Relaxed structures from a DFT study of rutile TiO2 with 1 Mg for Ti and 1 O vacancy in 8 formula units; lowest arrangement found, (101) film clamped to the lattice of SnO2

They can include metastable forms, forms that only their symmetry keeps from distorting, and reference structures, such as a clean host or a free molecule. Many lattices were held, and may come from another functional. Learned potentials proposed many of the starting structures, and made any amorphous part.

A crystal, started in the rutile structure (1 Mg, 15 O and 7 Ti atoms), relaxed in PBEsol while clamped as a (101) film:
23
Lattice="4.8063 4.8528 -0.2508 4.6721 -4.6854 -0.258 -4.6842 -0.1214 -5.6531" pbc="T T T"
O 1.442 1.442 -5.918
O -1.485 -1.536 -5.793
Ti 0.058 0.152 -5.836
O 3.878 0.994 -4.708
Ti 2.528 2.334 -4.721
O 0.953 3.909 -4.487
Mg 2.234 -2.439 -4.4
O 0.826 -0.927 -4.402
O -0.889 0.876 -4.395
Ti 4.889 0.085 -3.191
O 1.431 1.454 -3.115
O 3.294 3.312 -3.112
O 3.268 -1.394 -2.995
Ti -0.133 -0.217 -2.989
O 1.31 -3.345 -2.85
Ti 2.254 2.278 -1.851
Ti 2.443 -2.285 -1.701
O 5.706 -0.831 -1.746
O 3.782 1.021 -1.657
O 3.739 -3.795 -1.64
O 0.871 -0.859 -1.459
O 1.554 1.608 -0.169
Ti 0.302 0.314 -0.057

A crystal, started in the rutile structure (1 Mg, 15 O and 7 Ti atoms), relaxed in r2SCAN+rVV10 while clamped as a (101) film:
23
Lattice="4.776 4.8241 -0.2329 4.654 -4.6703 -0.2374 -4.6535 -0.1115 -5.6924" pbc="T T T"
O 1.445 1.441 -5.945
O -1.455 -1.518 -5.823
Ti 0.058 0.135 -5.845
O 3.856 0.976 -4.705
Ti 2.493 2.352 -4.731
O 0.954 3.87 -4.506
Mg 2.243 -2.421 -4.409
O 0.846 -0.917 -4.419
O -0.881 0.88 -4.416
Ti 4.84 0.076 -3.173
O 1.42 1.442 -3.108
O 3.285 3.297 -3.117
O 3.263 -1.39 -2.994
Ti -0.113 -0.2 -2.99
O 1.313 -3.328 -2.873
Ti 2.245 2.269 -1.842
Ti 2.418 -2.283 -1.701
O 5.689 -0.836 -1.732
O 3.768 1.011 -1.651
O 3.723 -3.789 -1.627
O 0.871 -0.864 -1.458
Ti 4.94 -4.355 -0.275
O 1.543 1.601 -0.153

A crystal, started in the rutile structure (1 Mg, 15 O and 7 Ti atoms), relaxed in LDA while clamped as a (101) film:
23
Lattice="4.7475 4.8021 -0.2588 4.6231 -4.6472 -0.2632 -4.6096 -0.1107 -5.5972" pbc="T T T"
O 1.455 1.437 -5.893
Ti 0.093 0.114 -5.806
O -1.424 -1.506 -5.734
O 3.849 0.975 -4.67
Ti 2.492 2.355 -4.687
O 0.962 3.848 -4.451
Mg 2.241 -2.42 -4.362
O 0.856 -0.916 -4.364
O -0.86 0.871 -4.365
Ti 4.783 0.051 -3.186
O 1.411 1.436 -3.093
O 3.269 3.286 -3.087
O 3.259 -1.371 -2.972
Ti -0.108 -0.178 -2.97
O 1.302 -3.315 -2.825
Ti 2.24 2.26 -1.836
Ti 2.381 -2.273 -1.69
O 5.648 -0.827 -1.723
O 3.737 1.001 -1.659
O 3.705 -3.759 -1.636
O 0.884 -0.85 -1.439
O 1.54 1.596 -0.165
Ti 0.29 0.317 -0.051
